Relaxed crystal structures

Be8Sn8SbAs12P3 (C2), relaxed in r2SCANh:
{"group": "C2", "cell": {"a": 11.18, "b": 11.188, "c": 12.546, "beta": 116.39}, "sites": [["Be", "4c", 0.0585, 0, 0.3774], ["Be", "4c", 0.0588, 0.7497, 0.8783], ["Be", "4c", 0.0639, 0.5039, 0.3836], ["Be", "4c", 0.0653, 0.2622, 0.8652], ["Sn", "4c", 0.1847, 0.5077, 0.1229], ["Sn", "4c", 0.1849, 0.7579, 0.6259], ["Sn", "4c", 0.1856, 0.2549, 0.6194], ["Sn", "4c", 0.1942, 0.0009, 0.1324], ["Sb", "2a", 0, 0.1614, 0], ["As", "4c", 0.0936, 0.6289, 0.7468], ["As", "4c", 0.0995, 0.8758, 0.2524], ["As", "4c", 0.1007, 0.1296, 0.7467], ["As", "4c", 0.1012, 0.385, 0.2541], ["As", "4c", 0.2475, 0.1042, 0.4938], ["As", "4c", 0.2493, 0.8542, 0.0009], ["P", "2a", 0, 0.6523, 0], ["P", "2b", 0, 0.4015, 0.5], ["P", "2b", 0, 0.9022, 0.5]]}

ZrBe8Sn7As12P4 (P1), relaxed in r2SCANh:
{"group": "P1", "cell": {"a": 7.857, "b": 12.444, "c": 7.87, "alpha": 71.77, "beta": 89.96, "gamma": 71.72}, "sites": [["Be", "1a", 0.8094, 0.1215, 0.8104], ["Be", "1a", 0.9408, 0.3798, 0.4406], ["Be", "1a", 0.5593, 0.6208, 0.0618], ["Be", "1a", 0.6883, 0.8767, 0.6942], ["Be", "1a", 0.3085, 0.1228, 0.3097], ["Be", "1a", 0.4359, 0.3806, 0.9377], ["Be", "1a", 0.0583, 0.6229, 0.5592], ["Be", "1a", 0.1903, 0.8786, 0.1896], ["Zr", "1a", 0.8079, 0.122, 0.3278], ["Sn", "1a", 0.9273, 0.376, 0.942], ["Sn", "1a", 0.5578, 0.6245, 0.5712], ["Sn", "1a", 0.6787, 0.8774, 0.1912], ["Sn", "1a", 0.308, 0.1245, 0.8214], ["Sn", "1a", 0.4286, 0.3756, 0.4407], ["Sn", "1a", 0.0581, 0.6243, 0.0713], ["Sn", "1a", 0.1786, 0.8756, 0.6931], ["As", "1a", 0.3962, 0.0003, 0.6033], ["As", "1a", 0.0195, 0.2505, 0.2805], ["As", "1a", 0.9694, 0.2507, 0.7262], ["As", "1a", 0.1439, 0.5016, 0.8512], ["As", "1a", 0.772, 0.7505, 0.5297], ["As", "1a", 0.719, 0.7493, 0.9792], ["As", "1a", 0.8966, 0.0024, 0.1042], ["As", "1a", 0.5226, 0.2506, 0.7794], ["As", "1a", 0.4712, 0.2513, 0.2237], ["As", "1a", 0.6467, 0.5001, 0.3542], ["As", "1a", 0.2741, 0.7492, 0.0313], ["As", "1a", 0.2196, 0.7508, 0.4766], ["P", "1a", 0.8478, -0.003, 0.6572], ["P", "1a", 0.5966, 0.5007, 0.9012], ["P", "1a", 0.3476, 0.0008, 0.1517], ["P", "1a", 0.0981, 0.5011, 0.4016]]}

Be8Sn7CAs12P4 (P1), relaxed in r2SCANh:
{"group": "P1", "cell": {"a": 7.746, "b": 12.223, "c": 7.746, "alpha": 71.59, "beta": 90.04, "gamma": 71.67}, "sites": [["Be", "1a", 0.8094, 0.1215, 0.8104], ["Be", "1a", 0.9333, 0.3641, 0.4456], ["Be", "1a", 0.5547, 0.6313, 0.0644], ["Be", "1a", 0.7, 0.8814, 0.6811], ["Be", "1a", 0.3156, 0.1101, 0.3266], ["Be", "1a", 0.4627, 0.3627, 0.9693], ["Be", "1a", 0.0708, 0.5986, 0.5813], ["Be", "1a", 0.1789, 0.8795, 0.2132], ["C", "1a", 0.8137, 0.1153, 0.3387], ["Sn", "1a", 0.9254, 0.3628, 0.9672], ["Sn", "1a", 0.5624, 0.6167, 0.5851], ["Sn", "1a", 0.6887, 0.8748, 0.2104], ["Sn", "1a", 0.3125, 0.1168, 0.8349], ["Sn", "1a", 0.4429, 0.3639, 0.4467], ["Sn", "1a", 0.0616, 0.6176, 0.0833], ["Sn", "1a", 0.1689, 0.876, 0.6886], ["As", "1a", 0.4019, -0.0086, 0.6149], ["As", "1a", -0.0074, 0.218, 0.3044], ["As", "1a", 0.9712, 0.2458, 0.7373], ["As", "1a", 0.1607, 0.4784, 0.8852], ["As", "1a", 0.7862, 0.7365, 0.5472], ["As", "1a", 0.7274, 0.7583, 0.9776], ["As", "1a", 0.8863, 0.0176, 0.1521], ["As", "1a", 0.5278, 0.2453, 0.7916], ["As", "1a", 0.5344, 0.2176, 0.2558], ["As", "1a", 0.6476, 0.4998, 0.3564], ["As", "1a", 0.2578, 0.758, 0.0365], ["As", "1a", 0.2209, 0.7364, 0.491], ["P", "1a", 0.8411, 0.0194, 0.5986], ["P", "1a", 0.5978, 0.4989, 0.9189], ["P", "1a", 0.3522, -0.0088, 0.169], ["P", "1a", 0.1045, 0.4807, 0.4098]]}

Be8PbSn7As12P4 (P1), relaxed in r2SCANh:
{"group": "P1", "cell": {"a": 7.869, "b": 12.456, "c": 7.869, "alpha": 71.74, "beta": 90.02, "gamma": 71.73}, "sites": [["Be", "1a", 0.8094, 0.1215, 0.8104], ["Be", "1a", 0.9402, 0.38, 0.4415], ["Be", "1a", 0.5602, 0.62, 0.0611], ["Be", "1a", 0.6888, 0.8778, 0.6925], ["Be", "1a", 0.3091, 0.1219, 0.31], ["Be", "1a", 0.4379, 0.3801, 0.9382], ["Be", "1a", 0.0583, 0.6238, 0.5592], ["Be", "1a", 0.1917, 0.8778, 0.19], ["Pb", "1a", 0.8079, 0.1248, 0.3208], ["Sn", "1a", 0.9292, 0.3771, 0.9403], ["Sn", "1a", 0.5583, 0.6245, 0.5713], ["Sn", "1a", 0.6782, 0.8757, 0.1906], ["Sn", "1a", 0.3083, 0.1245, 0.8213], ["Sn", "1a", 0.4268, 0.3771, 0.4417], ["Sn", "1a", 0.0583, 0.6245, 0.0715], ["Sn", "1a", 0.1791, 0.8757, 0.6932], ["As", "1a", 0.3963, 0.0004, 0.6035], ["As", "1a", 0.0278, 0.2539, 0.2787], ["As", "1a", 0.97, 0.2503, 0.7269], ["As", "1a", 0.1457, 0.5021, 0.851], ["As", "1a", 0.7721, 0.751, 0.5295], ["As", "1a", 0.7193, 0.7488, 0.9777], ["As", "1a", 0.8992, -0.0033, 0.0985], ["As", "1a", 0.5229, 0.2501, 0.7797], ["As", "1a", 0.4609, 0.2543, 0.2237], ["As", "1a", 0.6467, 0.4997, 0.3541], ["As", "1a", 0.2752, 0.7486, 0.0309], ["As", "1a", 0.22, 0.7512, 0.4767], ["P", "1a", 0.8489, -0.0032, 0.6601], ["P", "1a", 0.5984, 0.4998, 0.9013], ["P", "1a", 0.3482, 0.0005, 0.1514], ["P", "1a", 0.0972, 0.502, 0.4024]]}

Be8Sn8BiAs12P3 (C2), relaxed in r2SCANh:
{"group": "C2", "cell": {"a": 11.204, "b": 11.205, "c": 12.575, "beta": 116.44}, "sites": [["Be", "4c", 0.0584, 0, 0.3772], ["Be", "4c", 0.0584, 0.7498, 0.878], ["Be", "4c", 0.0648, 0.5051, 0.3848], ["Be", "4c", 0.0678, 0.2661, 0.8604], ["Sn", "4c", 0.1844, 0.5082, 0.1223], ["Sn", "4c", 0.1845, 0.7583, 0.6264], ["Sn", "4c", 0.186, 0.2551, 0.6183], ["Sn", "4c", 0.1942, 0.0016, 0.1333], ["Bi", "2a", 0, 0.1691, 0], ["As", "4c", 0.0926, 0.629, 0.7463], ["As", "4c", 0.0998, 0.8757, 0.2527], ["As", "4c", 0.1016, 0.1298, 0.7456], ["As", "4c", 0.1023, 0.3868, 0.2553], ["As", "4c", 0.247, 0.1047, 0.4923], ["As", "4c", 0.2484, 0.8551, 0.0015], ["P", "2a", 0, 0.6528, 0], ["P", "2b", 0, 0.4016, 0.5], ["P", "2b", 0, 0.9024, 0.5]]}

TiBe8Sn7As12P4 (P1), relaxed in r2SCANh:
{"group": "P1", "cell": {"a": 7.829, "b": 12.382, "c": 7.845, "alpha": 71.68, "beta": 89.98, "gamma": 71.67}, "sites": [["Be", "1a", 0.8094, 0.1215, 0.8104], ["Be", "1a", 0.9399, 0.3768, 0.4406], ["Be", "1a", 0.5581, 0.6234, 0.061], ["Be", "1a", 0.6902, 0.8783, 0.691], ["Be", "1a", 0.3095, 0.121, 0.3116], ["Be", "1a", 0.4401, 0.3773, 0.943], ["Be", "1a", 0.0608, 0.6183, 0.5621], ["Be", "1a", 0.1877, 0.8795, 0.1917], ["Ti", "1a", 0.8092, 0.1213, 0.3267], ["Sn", "1a", 0.9265, 0.3734, 0.9463], ["Sn", "1a", 0.5583, 0.6237, 0.5726], ["Sn", "1a", 0.6801, 0.8783, 0.1939], ["Sn", "1a", 0.3086, 0.1238, 0.8224], ["Sn", "1a", 0.4327, 0.3731, 0.4407], ["Sn", "1a", 0.0584, 0.6237, 0.0723], ["Sn", "1a", 0.1754, 0.8772, 0.6897], ["As", "1a", 0.3969, -0.0006, 0.6038], ["As", "1a", 0.0142, 0.2426, 0.285], ["As", "1a", 0.969, 0.2501, 0.7275], ["As", "1a", 0.1466, 0.4975, 0.8568], ["As", "1a", 0.775, 0.7485, 0.532], ["As", "1a", 0.7199, 0.752, 0.9781], ["As", "1a", 0.8932, 0.0081, 0.1108], ["As", "1a", 0.5239, 0.2499, 0.7809], ["As", "1a", 0.4853, 0.243, 0.23], ["As", "1a", 0.6473, 0.5005, 0.3531], ["As", "1a", 0.2705, 0.7518, 0.03], ["As", "1a", 0.2188, 0.7489, 0.4775], ["P", "1a", 0.8446, 0.004, 0.6436], ["P", "1a", 0.5961, 0.5007, 0.9038], ["P", "1a", 0.3477, -0.0001, 0.1536], ["P", "1a", 0.1001, 0.4971, 0.4019]]}

Be8Sn7GeAs12P4 (P1), relaxed in r2SCANh:
{"group": "P1", "cell": {"a": 7.818, "b": 12.377, "c": 7.817, "alpha": 71.71, "beta": 90.03, "gamma": 71.73}, "sites": [["Be", "1a", 0.8094, 0.1215, 0.8104], ["Be", "1a", 0.9384, 0.3747, 0.4401], ["Be", "1a", 0.5579, 0.6244, 0.0596], ["Be", "1a", 0.6922, 0.8797, 0.6869], ["Be", "1a", 0.3107, 0.1189, 0.3127], ["Be", "1a", 0.4449, 0.3745, 0.9468], ["Be", "1a", 0.0622, 0.6157, 0.5641], ["Be", "1a", 0.1862, 0.8793, 0.194], ["Ge", "1a", 0.8095, 0.1224, 0.3235], ["Sn", "1a", 0.9272, 0.3727, 0.9463], ["Sn", "1a", 0.5592, 0.6224, 0.5733], ["Sn", "1a", 0.6805, 0.8762, 0.195], ["Sn", "1a", 0.3092, 0.1225, 0.8232], ["Sn", "1a", 0.4326, 0.3729, 0.4417], ["Sn", "1a", 0.059, 0.6226, 0.0729], ["Sn", "1a", 0.176, 0.8764, 0.6886], ["As", "1a", 0.3981, -0.0018, 0.6043], ["As", "1a", 0.0152, 0.241, 0.285], ["As", "1a", 0.9697, 0.2492, 0.7277], ["As", "1a", 0.15, 0.4946, 0.8599], ["As", "1a", 0.7766, 0.7468, 0.5331], ["As", "1a", 0.7215, 0.7526, 0.9755], ["As", "1a", 0.8932, 0.0057, 0.1139], ["As", "1a", 0.5244, 0.2489, 0.7819], ["As", "1a", 0.487, 0.2411, 0.2333], ["As", "1a", 0.6472, 0.5001, 0.3522], ["As", "1a", 0.2689, 0.7524, 0.0298], ["As", "1a", 0.2196, 0.747, 0.4783], ["P", "1a", 0.8458, 0.006, 0.6367], ["P", "1a", 0.5975, 0.4999, 0.9049], ["P", "1a", 0.3485, -0.0019, 0.1547], ["P", "1a", 0.0999, 0.495, 0.4024]]}

Be8Sn7SiAs12P4 (P1), relaxed in r2SCANh:
{"group": "P1", "cell": {"a": 7.806, "b": 12.355, "c": 7.8, "alpha": 71.68, "beta": 90.03, "gamma": 71.72}, "sites": [["Be", "1a", 0.8094, 0.1215, 0.8104], ["Be", "1a", 0.938, 0.3733, 0.4396], ["Be", "1a", 0.5571, 0.6258, 0.0591], ["Be", "1a", 0.6931, 0.8803, 0.6853], ["Be", "1a", 0.311, 0.1185, 0.3134], ["Be", "1a", 0.4467, 0.373, 0.9495], ["Be", "1a", 0.0632, 0.6135, 0.5654], ["Be", "1a", 0.1846, 0.8799, 0.1951], ["Si", "1a", 0.81, 0.1215, 0.3246], ["Sn", "1a", 0.9267, 0.3713, 0.9484], ["Sn", "1a", 0.5596, 0.6217, 0.574], ["Sn", "1a", 0.6811, 0.8763, 0.1963], ["Sn", "1a", 0.3095, 0.1219, 0.8238], ["Sn", "1a", 0.4344, 0.3715, 0.4418], ["Sn", "1a", 0.0592, 0.6221, 0.0733], ["Sn", "1a", 0.1752, 0.8765, 0.6872], ["As", "1a", 0.3985, -0.0024, 0.6044], ["As", "1a", 0.0111, 0.237, 0.2873], ["As", "1a", 0.9697, 0.2488, 0.7279], ["As", "1a", 0.1511, 0.4924, 0.8623], ["As", "1a", 0.7777, 0.7455, 0.5345], ["As", "1a", 0.7221, 0.7537, 0.9748], ["As", "1a", 0.8911, 0.0086, 0.1188], ["As", "1a", 0.5248, 0.2484, 0.783], ["As", "1a", 0.4953, 0.2371, 0.2363], ["As", "1a", 0.6473, 0.5002, 0.3516], ["As", "1a", 0.2671, 0.7534, 0.0297], ["As", "1a", 0.2196, 0.7457, 0.4786], ["P", "1a", 0.8449, 0.0089, 0.6292], ["P", "1a", 0.5972, 0.4998, 0.9062], ["P", "1a", 0.3486, -0.0024, 0.1559], ["P", "1a", 0.1008, 0.493, 0.4026]]}
